Relaxed point defects in Ag3Al2V3O12 (Ia-3d)

Each is one defect in a periodic cell, named by the atoms that it adds and removes. Nearby atoms may have rearranged, and its site needn't be the most stable one. Unless it was free, the lattice is the bulk crystal's, which may come from another functional.

O in place of one V atom (Ag12Al8O49V11, charge -3), loosely relaxed in r2SCAN:
80
Lattice="6.1281 6.1281 -6.1281 6.1281 6.1281 6.1281 6.1281 -6.1281 -6.1281" pbc="T T T"
O 11.778 0.516 -10.486
O 9.74 -1.28 -9.695
V 10.745 0.008 -9.192
Al 9.216 3.03 -9.206
O 13.538 2.429 -8.851
O 9.727 1.285 -8.677
V 12.258 2.983 -7.82
O 8.761 3.58 -7.406
O 12.902 4.277 -6.972
O 11.742 1.786 -6.658
O 6.656 -4.335 -6.62
O 8.01 -0.399 -6.586
O 10.546 5.556 -6.633
Al 12.387 5.95 -6.15
V 9.258 -1.448 -6.135
Al 6.223 0.15 -6.105
Ag 9.185 1.625 -6.124
Ag 15.39 4.507 -6.14
V 9.232 4.591 -6.051
Al 6.179 6.123 -6.104
O 10.559 -0.43 -5.58
O 5.632 4.343 -5.601
O 7.918 5.626 -5.625
O 14.162 6.455 -5.634
O 6.747 1.801 -5.31
O 8.643 -2.399 -4.862
O 14.845 2.605 -4.845
Ag 6.132 -3.009 -4.683
O 9.621 3.628 -4.676
O 12.196 5.006 -4.689
Ag 12.239 2.853 -4.6
V 6.074 3.09 -4.46
O 6.658 -0.525 -4.337
O 12.743 0.542 -4.341
O 9.458 7.68 -4.156
O 8.729 1.303 -3.576
O 4.771 2.488 -3.458
O 7.328 3.577 -3.416
O 9.852 6.522 -3.438
Al 9.176 -3.032 -3.155
V 7.697 0.01 -3.063
Ag 10.749 0.05 -3.056
Al 15.31 3.123 -3.063
Ag 11.966 6.118 -3.086
Ag 4.616 -0.001 -3.044
Al 9.136 3.097 -2.905
Ag 7.884 6.003 -2.861
O 4.827 -2.523 -2.68
O 8.739 -1.289 -2.565
O 10.955 2.636 -2.469
O 13.585 3.585 -2.508
O 9.227 4.604 -1.997
O 6.642 0.503 -1.777
O 5.726 5.647 -1.796
V 12.283 3.142 -1.491
O 12.191 7.197 -1.458
Ag 12.303 9.364 -1.505
Ag 6.122 2.982 -1.424
O 9.649 8.634 -1.439
O 8.623 2.252 -1.253
O 3.625 3.598 -1.289
O 10.598 0.405 -0.592
O 11.844 4.524 -0.537
O 7.902 6.686 -0.414
Ag 3.193 1.506 -0.288
V 9.281 1.385 0.029
Al 6.155 6.131 -0.01
V 9.229 7.701 -0.035
Ag 9.301 4.571 0.161
O 6.64 4.342 0.488
O 10.52 6.71 0.53
O 5.761 1.593 0.575
O 9.744 2.537 1.273
V 6.169 3.001 1.507
O 7.477 2.606 2.529
O 4.86 3.54 2.505
O 8.732 4.851 2.498
V 7.679 6.119 3.054
O 8.665 7.438 3.582
O 6.691 5.557 4.363

O in place of one V atom (Ag12Al8O49V11, charge -5), loosely relaxed in r2SCAN:
80
Lattice="6.1281 6.1281 -6.1281 6.1281 6.1281 6.1281 6.1281 -6.1281 -6.1281" pbc="T T T"
O 11.806 0.507 -10.42
O 9.708 -1.227 -9.7
V 10.724 0.035 -9.146
Al 9.238 3.137 -9.028
O 13.502 2.471 -8.8
O 9.743 1.335 -8.626
O 11.722 -0.517 -7.822
V 12.226 3.009 -7.801
O 9.691 -2.499 -7.437
O 9.063 3.734 -7.274
O 12.903 4.298 -6.966
O 6.715 -4.353 -6.62
O 11.752 1.785 -6.637
O 8.052 -0.35 -6.539
Ag 15.496 4.477 -6.299
Ag 9.018 1.755 -6.156
V 9.267 -1.433 -6.105
Al 12.24 0.023 -6.077
Al 6.234 0.135 -6.1
Al 6.254 6.11 -6.041
V 9.59 4.939 -5.723
O 7.969 5.6 -5.658
O 5.672 4.338 -5.568
O 14.106 6.348 -5.593
O 10.543 -0.437 -5.471
O 6.707 1.784 -5.232
O 8.606 -2.4 -4.872
O 14.854 2.666 -4.907
O 11.628 5.008 -4.948
Ag 6.036 -3.055 -4.732
Ag 12.178 2.897 -4.593
O 9.58 3.56 -4.607
V 6.097 3.106 -4.395
O 9.944 6.431 -4.407
O 6.665 -0.544 -4.346
O 12.707 0.579 -4.305
O 8.913 7.47 -4.16
O 8.793 1.265 -3.556
O 4.74 2.538 -3.45
O 7.334 3.554 -3.305
Ag 4.639 0.035 -3.138
V 7.777 -0.049 -3.105
Al 15.282 3.169 -3.109
Ag 11.879 6.015 -3.102
Ag 10.76 -0.028 -2.96
Al 9.179 3.117 -2.856
O 4.898 -2.503 -2.785
Ag 7.841 5.996 -2.768
O 8.798 -1.378 -2.579
O 13.552 3.605 -2.593
O 10.986 2.566 -2.406
O 9.379 4.635 -2.01
O 6.803 0.52 -1.832
V 12.318 3.122 -1.488
O 12.249 7.149 -1.455
O 9.644 8.49 -1.488
Ag 6.095 3.053 -1.399
Ag 12.605 9.294 -1.389
O 8.666 2.24 -1.2
O 4.495 -0.28 -0.852
O 10.623 0.404 -0.473
O 11.9 4.496 -0.525
Ag 3.196 1.586 -0.375
O 7.883 6.645 -0.362
Al 6.218 -0.133 -0.137
V 9.222 7.664 -0.034
V 9.234 1.326 0.097
Ag 9.272 4.539 0.157
O 5.894 1.653 0.492
O 6.614 4.375 0.606
O 10.521 6.69 0.553
O 9.657 2.478 1.325
V 6.198 2.971 1.559
O 4.778 3.298 2.474
O 8.733 4.881 2.498
O 7.487 2.67 2.648
Al 3.002 2.946 2.917
V 7.66 6.122 3.067
O 8.618 7.477 3.496
O 6.68 5.544 4.388

O in place of one V atom (Ag12Al8O49V11, charge +2, atomic moments summing to 0.9 μB), loosely relaxed in r2SCAN:
80
Lattice="6.1281 6.1281 -6.1281 6.1281 6.1281 6.1281 6.1281 -6.1281 -6.1281" pbc="T T T"
O 11.597 0.446 -10.531
V 10.598 0.001 -9.186
Al 15.285 3.083 -9.142
O 9.648 1.329 -8.682
O 13.508 2.511 -8.724
O 11.619 -0.495 -7.866
V 12.242 3.029 -7.672
O 8.7 3.617 -7.44
O 7.992 -0.516 -6.711
O 12.879 4.309 -6.673
O 11.71 1.783 -6.569
O 10.575 5.576 -6.527
Al 6.203 0.057 -6.151
V 9.236 -1.6 -6.098
Al 12.229 -0.018 -6.074
Ag 9.216 1.56 -6.131
V 9.193 4.63 -6.123
Ag 15.345 4.589 -6.101
Al 12.375 6.093 -6.09
O 7.863 5.643 -5.651
O 6.715 1.816 -5.561
O 10.468 -0.539 -5.518
O 8.685 -2.657 -4.816
O 9.668 3.602 -4.804
Ag 6.12 -3.007 -4.664
Ag 12.234 3.291 -4.689
V 6.106 3.118 -4.587
O 6.678 -0.545 -4.413
O 12.316 5.366 -4.365
O 12.744 0.556 -4.327
O 8.668 1.295 -3.578
O 4.813 2.621 -3.552
O 9.39 7.143 -3.595
O 7.376 3.637 -3.545
O 15.539 4.891 -3.504
Ag 4.624 0.006 -3.096
V 7.652 -0.012 -3.073
Ag 10.717 -0.009 -3.074
Al 9.14 3.046 -3.124
Ag 7.355 6.143 -3.066
O 10.189 6.133 -3.098
Al 3.05 3 -3.045
Ag 13.606 5.909 -2.801
O 10.938 2.685 -2.672
O 4.85 -2.52 -2.568
O 9.405 5.133 -2.568
O 8.683 -1.298 -2.541
O 2.607 1.232 -2.489
O 13.56 3.445 -2.543
O 6.612 0.501 -1.782
O 12.226 6.934 -1.746
V 12.212 3.081 -1.56
Ag 6.13 2.983 -1.465
Ag 12.291 9.027 -1.495
O 8.697 2.709 -1.337
O 3.635 3.514 -1.254
O 9.669 8.629 -1.329
O 10.486 0.535 -0.648
O 11.758 4.479 -0.64
O 12.703 1.787 -0.508
O 7.864 6.602 -0.483
Ag 9.251 4.665 -0.197
Al 12.221 -0.005 -0.066
V 9.268 1.625 -0.065
V 9.185 7.62 -0.009
Ag 3.089 1.457 0.156
O 8.003 0.601 0.411
O 11.69 10.476 0.439
O 6.564 4.308 0.53
O 10.548 6.649 0.456
O 5.609 1.638 0.611
O 9.79 2.631 1.255
O 8.679 8.644 1.291
V 6.121 2.988 1.572
O 7.469 2.572 2.541
O 8.705 4.865 2.467
O 4.816 3.418 2.646
Al 9.208 3.117 3.018
V 7.664 6.113 3.06
O 6.622 5.528 4.323

O in place of one V atom (Ag12Al8O49V11, charge -2, atomic moments summing to 0.9 μB), loosely relaxed in r2SCAN:
80
Lattice="6.1281 6.1281 -6.1281 6.1281 6.1281 6.1281 6.1281 -6.1281 -6.1281" pbc="T T T"
O 11.802 0.507 -10.48
O 9.757 -1.279 -9.696
V 10.759 0.006 -9.191
Al 9.228 3.035 -9.194
O 13.525 2.45 -8.836
O 9.753 1.288 -8.678
V 12.262 3 -7.791
O 8.771 3.58 -7.392
O 12.919 4.285 -6.932
O 6.662 -4.335 -6.626
O 8.017 -0.38 -6.613
O 11.752 1.785 -6.639
O 10.583 5.544 -6.556
V 9.257 -1.44 -6.153
Ag 15.411 4.507 -6.159
Al 6.251 0.139 -6.101
Ag 9.228 1.625 -6.108
Al 12.416 5.964 -6.133
Al 6.184 6.125 -6.111
V 9.237 4.587 -6.035
O 10.564 -0.438 -5.586
O 5.63 4.339 -5.622
O 7.919 5.616 -5.633
O 14.172 6.459 -5.613
O 6.765 1.808 -5.353
O 8.632 -2.366 -4.872
O 14.856 2.609 -4.861
Ag 6.129 -3.008 -4.687
O 9.634 3.633 -4.655
Ag 12.219 2.853 -4.601
O 12.26 5.014 -4.62
V 6.082 3.084 -4.482
O 6.659 -0.515 -4.337
O 12.747 0.542 -4.339
O 9.362 7.708 -4.219
O 8.724 1.305 -3.569
O 4.786 2.483 -3.482
O 9.683 6.531 -3.528
O 7.323 3.572 -3.421
Al 9.152 -3.011 -3.166
V 7.694 0.014 -3.055
Ag 10.748 0.053 -3.055
Al 15.322 3.121 -3.077
Ag 11.726 6.066 -3.055
Ag 4.63 -0.004 -3.038
Al 9.126 3.089 -2.901
Ag 7.813 5.976 -2.847
O 4.837 -2.506 -2.654
O 8.739 -1.282 -2.553
O 10.951 2.651 -2.474
O 13.588 3.56 -2.522
O 9.222 4.635 -2.017
O 6.645 0.509 -1.764
O 5.754 5.637 -1.792
V 12.292 3.138 -1.496
O 12.21 7.171 -1.511
O 9.658 8.609 -1.469
Ag 12.288 9.339 -1.5
Ag 6.104 2.97 -1.41
O 3.627 3.594 -1.297
O 8.62 2.274 -1.241
O 10.596 0.425 -0.579
O 11.855 4.534 -0.557
O 7.913 6.676 -0.409
Ag 3.214 1.494 -0.338
V 9.28 1.401 0.04
Al 6.163 6.12 0.001
V 9.237 7.7 -0.048
Ag 9.314 4.574 0.152
O 6.645 4.329 0.503
O 10.55 6.721 0.489
O 5.766 1.578 0.617
O 9.755 2.55 1.282
V 6.175 2.996 1.531
O 4.847 3.515 2.515
O 8.742 4.852 2.498
O 7.481 2.612 2.559
V 7.685 6.112 3.052
O 8.68 7.429 3.566
O 6.691 5.55 4.358

O in place of one V atom (Ag12Al8O49V11, charge -4, atomic moments summing to 0.9 μB), loosely relaxed in r2SCAN:
80
Lattice="6.1281 6.1281 -6.1281 6.1281 6.1281 6.1281 6.1281 -6.1281 -6.1281" pbc="T T T"
O 11.826 0.526 -10.412
O 9.72 -1.223 -9.71
V 10.733 0.041 -9.15
Al 9.238 3.106 -9.099
O 13.49 2.527 -8.743
O 9.734 1.33 -8.614
O 11.731 -0.504 -7.822
V 12.207 3.031 -7.762
O 9.727 -2.513 -7.452
O 9.049 3.729 -7.268
O 12.889 4.328 -6.937
O 6.758 -4.363 -6.616
O 8.039 -0.417 -6.567
O 11.728 1.796 -6.603
Ag 15.504 4.51 -6.226
V 9.27 -1.475 -6.109
Al 12.244 0.03 -6.067
Al 6.225 0.094 -6.132
Ag 9.108 1.662 -6.149
Al 6.28 6.112 -6.042
V 9.555 4.808 -5.895
O 5.725 4.355 -5.567
O 8.032 5.629 -5.633
O 14.104 6.353 -5.603
O 10.537 -0.464 -5.483
O 6.742 1.773 -5.325
O 11.523 5.033 -4.994
O 8.619 -2.461 -4.873
O 14.812 2.642 -4.871
Ag 6.091 -3.092 -4.689
Ag 12.241 2.955 -4.585
O 9.56 3.565 -4.647
O 6.676 -0.542 -4.365
V 6.126 3.076 -4.441
O 10.023 6.862 -4.434
O 12.729 0.566 -4.298
O 8.933 7.458 -3.789
O 8.805 1.276 -3.585
O 4.756 2.541 -3.508
O 13.603 8.8 -3.442
O 7.347 3.504 -3.322
Ag 4.638 0.037 -3.177
Al 9.123 -3.092 -3.133
V 7.764 -0.014 -3.116
Al 15.295 3.166 -3.105
Ag 11.563 5.916 -3.109
Ag 10.786 -0.03 -2.944
Al 9.213 3.083 -2.889
O 4.874 -2.5 -2.75
Ag 7.791 5.846 -2.779
O 8.787 -1.328 -2.573
O 13.565 3.625 -2.569
O 11.022 2.51 -2.437
O 9.479 4.623 -2.103
O 6.78 0.551 -1.845
V 12.328 3.093 -1.489
O 12.179 7.026 -1.532
Ag 6.064 3.063 -1.417
O 9.663 8.595 -1.405
Ag 12.376 9.23 -1.437
O 8.69 2.245 -1.212
O 4.467 -0.256 -0.878
O 10.639 0.425 -0.458
O 11.871 4.441 -0.505
O 7.881 6.654 -0.392
Ag 3.206 1.586 -0.301
Al 6.201 -0.106 -0.147
V 9.21 7.676 -0.011
V 9.238 1.329 0.093
Ag 9.268 4.542 0.09
O 5.959 1.685 0.488
O 10.516 6.692 0.542
O 6.641 4.379 0.606
O 9.653 2.487 1.328
V 6.206 2.996 1.57
O 4.778 3.331 2.478
O 8.738 4.876 2.514
V 7.676 6.122 3.081
O 8.634 7.477 3.528
O 6.706 5.534 4.4

Ag in place of one O atom (Ag13Al8O47V12, charge +1), loosely relaxed in r2SCAN:
80
Lattice="6.1281 6.1281 -6.1281 6.1281 6.1281 6.1281 6.1281 -6.1281 -6.1281" pbc="T T T"
Ag 12.28 1.498 -10.405
Al 9.107 2.989 -9.105
V 10.625 -0.071 -9.02
O 13.517 2.606 -8.731
O 10.904 3.526 -8.588
O 9.655 1.259 -8.527
V 12.263 3.045 -7.621
O 8.604 3.553 -7.396
O 7.953 -0.462 -6.715
O 6.691 -4.385 -6.616
O 11.773 1.722 -6.614
O 12.793 4.347 -6.615
V 9.2 -1.538 -6.154
V 9.214 4.574 -6.138
Ag 15.342 4.57 -6.148
Al 12.25 6.105 -6.133
Ag 9.272 1.529 -6.034
O 6.694 1.853 -5.69
O 7.918 5.614 -5.658
O 10.518 -0.547 -5.6
O 14.014 6.594 -5.609
O 5.633 4.458 -5.523
O 8.653 -2.539 -4.858
O 9.74 3.576 -4.82
Ag 5.25 -2.094 -4.577
V 6.16 3.085 -4.593
Ag 12.277 3.052 -4.603
O 6.731 -0.399 -4.425
O 11.72 5.589 -4.371
O 8.752 1.305 -3.567
O 4.856 2.529 -3.596
O 15.812 4.81 -3.644
O 9.639 7.393 -3.603
O 7.457 3.537 -3.535
O 13.514 8.609 -3.547
Al 9.169 -3.067 -3.096
V 7.715 0.015 -3.062
Ag 10.739 -0.013 -3.143
V 10.707 6.134 -3.082
Ag 13.792 6.052 -3.121
Al 9.247 3.048 -3.042
Ag 7.606 5.854 -2.951
Ag 4.611 0.148 -2.95
O 2.569 1.258 -2.552
O 11.001 2.508 -2.55
O 13.582 3.552 -2.6
O 8.717 -1.293 -2.534
O 9.708 4.821 -2.514
O 6.655 0.513 -1.779
O 11.768 6.7 -1.83
O 5.647 5.512 -1.731
Ag 6.112 2.989 -1.513
V 12.309 3.039 -1.549
Ag 12.175 9.201 -1.529
O 8.733 2.538 -1.25
O 3.592 3.547 -1.318
O 9.703 8.675 -1.325
O 4.37 -0.525 -0.562
O 11.837 4.391 -0.58
O 7.924 6.602 -0.549
O 10.551 0.473 -0.432
Ag 9.081 4.571 -0.066
Al 12.339 6.224 -0.097
V 9.204 1.467 0.029
Al 6.156 6.092 0.017
V 9.224 7.632 -0.028
Ag 3.057 1.54 0.057
O 5.588 1.74 0.496
O 6.68 4.327 0.533
O 10.547 6.621 0.477
O 8.698 8.639 1.275
O 9.698 2.42 1.401
V 6.116 3.026 1.535
O 6.698 6.642 1.742
O 4.817 3.559 2.543
O 8.737 4.768 2.508
V 7.718 6.08 3.005
Al 9.21 9.172 3.037
O 6.626 5.516 4.244
Al 6.206 6.038 5.924

Ag in place of one O atom (Ag13Al8O47V12, charge +3), loosely relaxed in r2SCAN:
80
Lattice="6.1281 6.1281 -6.1281 6.1281 6.1281 6.1281 6.1281 -6.1281 -6.1281" pbc="T T T"
Al 9.115 2.884 -9.058
O 13.542 2.498 -8.746
O 10.887 3.398 -8.545
V 10.235 -0.481 -8.428
O 9.559 1.099 -8.396
O 9.726 -2.245 -7.633
V 12.28 2.984 -7.625
O 8.584 3.533 -7.375
O 7.907 -0.464 -6.655
O 10.53 5.54 -6.662
O 6.69 -4.415 -6.624
O 11.797 1.679 -6.614
O 12.828 4.281 -6.628
Ag 15.419 4.577 -6.242
V 9.123 -1.527 -6.096
V 9.209 4.562 -6.125
Al 12.309 6.025 -6.091
Ag 9.218 1.588 -5.952
O 10.5 -0.51 -5.867
O 6.66 1.873 -5.641
O 7.953 5.691 -5.643
O 14.057 6.548 -5.553
O 5.722 4.511 -5.48
O 8.669 -2.677 -4.911
O 14.729 2.551 -4.914
O 9.715 3.59 -4.791
Ag 12.189 2.976 -4.608
V 6.161 3.122 -4.553
Ag 6.309 -3.939 -4.504
Ag 4.815 -1.592 -4.391
O 6.734 -0.42 -4.401
O 11.727 5.532 -4.354
O 15.809 4.915 -3.731
O 4.778 2.63 -3.62
O 9.644 7.342 -3.597
O 13.528 8.596 -3.584
O 8.786 1.281 -3.549
O 7.458 3.524 -3.462
Ag 7.533 6.054 -3.281
Ag 10.767 -0.014 -3.208
Al 15.237 3.052 -3.209
V 7.75 -0.028 -3.06
Ag 13.694 6.046 -3.143
V 10.711 6.086 -3.059
Al 9.209 9.118 -3.092
Al 9.246 3.029 -2.997
O 8.748 -1.365 -2.619
Ag 4.65 0.517 -2.598
O 13.558 3.602 -2.565
O 11.017 2.51 -2.546
O 9.702 4.801 -2.492
O 5.793 5.593 -1.952
O 11.759 6.675 -1.793
O 6.736 0.437 -1.733
Ag 6.275 2.918 -1.52
V 12.284 3.059 -1.518
Ag 12.196 9.169 -1.548
O 9.754 8.68 -1.332
O 8.823 2.447 -1.173
O 7.98 6.585 -0.598
O 11.794 4.356 -0.501
O 10.626 0.424 -0.366
Ag 9.001 4.519 -0.197
Al 6.242 6.082 -0.075
Ag 3.174 1.571 -0.031
Al 12.289 6.237 -0.05
V 9.226 7.649 -0.041
V 9.283 1.401 0.136
O 6.641 4.301 0.427
O 5.602 1.684 0.473
O 10.526 6.653 0.527
O 9.821 2.333 1.511
V 6.135 2.999 1.482
O 6.687 6.561 1.692
O 4.827 3.543 2.461
O 8.738 4.735 2.526
V 7.721 6.053 2.967
O 8.66 7.421 3.533
O 6.648 5.468 4.207
Al 6.272 6.02 5.86

Ag in place of one O atom (Ag13Al8O47V12, charge +2, atomic moments summing to 0.9 μB), loosely relaxed in r2SCAN:
80
Lattice="6.1281 6.1281 -6.1281 6.1281 6.1281 6.1281 6.1281 -6.1281 -6.1281" pbc="T T T"
Al 9.122 2.864 -9.059
O 13.542 2.516 -8.751
V 10.264 -0.47 -8.525
O 9.551 1.138 -8.475
O 10.893 3.409 -8.537
O 9.77 -2.231 -7.632
V 12.277 2.981 -7.619
O 8.581 3.546 -7.377
O 10.523 5.542 -6.658
O 6.681 -4.426 -6.622
O 7.909 -0.434 -6.636
O 11.797 1.675 -6.606
O 12.821 4.283 -6.624
Ag 15.426 4.567 -6.216
V 9.182 -1.471 -6.12
V 9.202 4.561 -6.123
Al 12.307 6.032 -6.094
Ag 9.267 1.549 -6.009
O 6.657 1.879 -5.657
O 10.545 -0.527 -5.629
O 7.944 5.685 -5.638
O 14.052 6.571 -5.579
O 5.708 4.527 -5.471
O 8.721 -2.644 -4.939
O 14.712 2.496 -4.907
O 9.703 3.564 -4.804
Ag 12.194 2.971 -4.604
V 6.158 3.124 -4.563
Ag 6.425 -3.902 -4.532
Ag 4.817 -1.619 -4.406
O 6.719 -0.423 -4.396
O 11.725 5.532 -4.36
O 15.664 4.824 -3.79
O 8.767 1.279 -3.558
O 4.785 2.614 -3.642
O 9.632 7.342 -3.602
O 13.53 8.591 -3.579
O 7.449 3.52 -3.466
Ag 7.488 6.041 -3.272
Ag 10.77 -0.007 -3.174
Al 15.239 3.087 -3.217
V 7.741 -0.027 -3.062
Ag 13.703 6.035 -3.146
V 10.704 6.09 -3.069
Al 9.216 9.131 -3.102
Al 9.232 3.024 -3.013
O 8.743 -1.359 -2.614
Ag 4.651 0.501 -2.622
O 11.003 2.505 -2.552
O 13.542 3.566 -2.536
O 9.699 4.798 -2.515
O 5.808 5.545 -1.86
O 11.743 6.673 -1.797
O 6.721 0.439 -1.737
Ag 6.225 2.943 -1.515
V 12.266 3.052 -1.511
Ag 12.192 9.173 -1.531
O 9.732 8.68 -1.326
O 8.804 2.46 -1.199
O 7.974 6.576 -0.601
O 11.794 4.362 -0.501
O 10.617 0.441 -0.377
Ag 8.998 4.528 -0.212
Ag 3.189 1.582 -0.057
Al 6.226 6.061 -0.055
Al 12.298 6.237 -0.055
V 9.221 7.632 -0.042
V 9.274 1.423 0.117
O 5.599 1.684 0.475
O 6.669 4.29 0.475
O 10.533 6.64 0.522
O 9.803 2.382 1.468
V 6.135 2.989 1.503
O 6.738 6.573 1.698
O 4.846 3.515 2.517
O 8.75 4.737 2.546
V 7.744 6.064 2.983
O 8.679 7.435 3.554
O 6.642 5.482 4.208
Al 6.259 6.021 5.864

Ag in place of one Al atom (Ag13Al7O48V12, charge -2), loosely relaxed in r2SCAN:
80
Lattice="6.1281 6.1281 -6.1281 6.1281 6.1281 6.1281 6.1281 -6.1281 -6.1281" pbc="T T T"
O 11.615 0.689 -10.198
V 10.63 0.003 -9.045
O 13.571 2.52 -8.705
O 10.983 3.549 -8.667
O 9.551 1.297 -8.549
V 12.293 3.047 -7.665
O 8.658 3.593 -7.462
O 9.678 -2.538 -7.403
O 6.819 -4.072 -6.772
O 11.743 1.751 -6.666
O 7.88 -0.537 -6.641
O 12.829 4.334 -6.628
V 9.178 -1.535 -6.094
Al 6.129 -0.002 -6.129
Ag 9.148 1.533 -6.126
V 9.341 4.504 -6.126
Ag 15.354 4.639 -6.074
O 10.464 -0.499 -5.558
O 6.704 1.688 -5.609
O 13.947 6.65 -5.551
O 8.193 5.491 -5.437
O 8.65 -2.576 -4.816
O 9.838 3.422 -4.834
Ag 6.086 -3.113 -4.644
Ag 12.261 3.019 -4.597
V 6.123 2.915 -4.501
O 12.781 0.578 -4.441
O 11.721 5.613 -4.38
O 6.626 -0.569 -4.336
O 8.663 1.277 -3.552
O 7.46 3.604 -3.595
O 15.845 4.795 -3.6
O 9.683 7.44 -3.606
O 4.832 2.416 -3.42
Al 3.068 -3.063 -3.068
Al 3.065 3.061 -3.062
Al 9.192 3.065 -3.066
Ag 7.615 6.077 -3.105
Ag 13.786 6.133 -3.107
V 10.723 6.162 -3.082
Ag 4.601 -0.007 -3.021
V 7.664 -0.034 -3.049
Ag 10.771 0.054 -3.028
O 13.553 3.705 -2.705
O 9.721 4.853 -2.581
O 8.705 -1.311 -2.525
O 2.538 1.327 -2.524
O 10.923 2.526 -2.54
O 6.667 0.514 -1.75
O 11.76 6.696 -1.794
O 5.606 5.55 -1.689
V 12.258 3.207 -1.627
Ag 6.124 3.11 -1.533
Ag 12.314 9.226 -1.488
O 8.545 2.708 -1.299
O 9.736 8.705 -1.312
O 10.193 0.64 -0.699
O 4.442 -0.524 -0.58
O 7.922 6.628 -0.571
O 11.68 4.437 -0.523
Al 6.13 0 -0.001
Ag 3.023 1.488 -0.049
V 9.046 1.626 -0.008
Ag 9.239 4.594 -0.007
Al 6.129 6.128 -0.001
V 9.209 7.663 -0.035
Ag 12.254 12.247 -0.006
O 5.56 1.793 0.499
O 6.643 4.378 0.535
O 10.506 6.663 0.51
O 11.557 10.192 0.644
O 9.733 2.535 1.328
O 8.708 8.661 1.277
V 6.095 3.082 1.534
O 8.838 4.832 2.415
O 7.407 2.58 2.533
O 4.818 3.607 2.575
V 7.756 6.121 2.915
Al 3.067 3.065 3.064
O 6.77 5.429 4.061

Ag in place of one Al atom (Ag13Al7O48V12, charge -1, atomic moments summing to 1 μB), relaxed in r2SCAN:
80
Lattice="6.1281 6.1281 -6.1281 6.1281 6.1281 6.1281 6.1281 -6.1281 -6.1281" pbc="T T T"
O 11.692 0.638 -10.324
V 10.669 -0.003 -9.119
O 13.563 2.514 -8.706
O 10.976 3.554 -8.661
O 9.614 1.284 -8.609
V 12.292 3.049 -7.66
O 9.684 -2.541 -7.416
O 8.65 3.568 -7.448
O 6.804 -4.127 -6.728
O 11.749 1.755 -6.65
O 7.888 -0.522 -6.648
O 12.839 4.336 -6.628
V 9.184 -1.53 -6.107
Al 6.13 -0.001 -6.13
Ag 9.159 1.529 -6.142
V 9.347 4.493 -6.122
Ag 15.329 4.631 -6.08
O 10.476 -0.496 -5.573
O 6.688 1.702 -5.596
O 13.942 6.668 -5.544
O 8.216 5.502 -5.428
O 8.66 -2.564 -4.827
O 9.842 3.42 -4.826
Ag 6.072 -3.049 -4.623
Ag 12.266 3.034 -4.594
V 6.122 2.949 -4.522
O 12.788 0.552 -4.403
O 11.721 5.61 -4.376
O 6.629 -0.566 -4.343
O 8.67 1.28 -3.551
O 7.451 3.605 -3.606
O 15.847 4.808 -3.613
O 9.691 7.444 -3.607
O 4.831 2.442 -3.452
Al 3.066 -3.065 -3.066
V 7.665 -0.032 -3.05
Ag 10.736 0.053 -3.086
Al 3.066 3.062 -3.065
Al 9.193 3.064 -3.065
Ag 13.778 6.141 -3.087
V 10.721 6.159 -3.081
Ag 4.608 -0.016 -3.043
Ag 7.65 6.075 -3.045
O 13.556 3.683 -2.678
O 9.715 4.848 -2.58
O 8.696 -1.317 -2.524
O 2.54 1.317 -2.516
O 10.935 2.524 -2.526
O 6.666 0.516 -1.754
O 11.757 6.693 -1.788
O 5.598 5.575 -1.726
V 12.264 3.177 -1.609
Ag 6.12 3.092 -1.536
Ag 12.315 9.175 -1.508
O 8.543 2.708 -1.305
O 9.726 8.691 -1.303
O 10.17 0.627 -0.705
O 4.446 -0.542 -0.587
O 7.91 6.622 -0.556
O 11.698 4.425 -0.536
Ag 3.056 1.495 -0.05
Al 6.129 -0.001 -0.001
V 9.039 1.634 -0.009
Ag 9.227 4.598 0.011
Al 6.129 6.127 -0.001
V 9.203 7.656 -0.024
O 5.548 1.79 0.498
O 6.637 4.372 0.52
O 10.499 6.648 0.517
O 11.58 10.253 0.598
O 9.737 2.558 1.316
O 8.703 8.666 1.287
V 6.095 3.077 1.53
O 7.411 2.572 2.53
O 8.772 4.842 2.478
O 4.824 3.612 2.575
V 7.718 6.129 2.989
Al 3.065 3.064 3.063
O 6.695 5.487 4.193
Ag 6.128 6.126 6.126
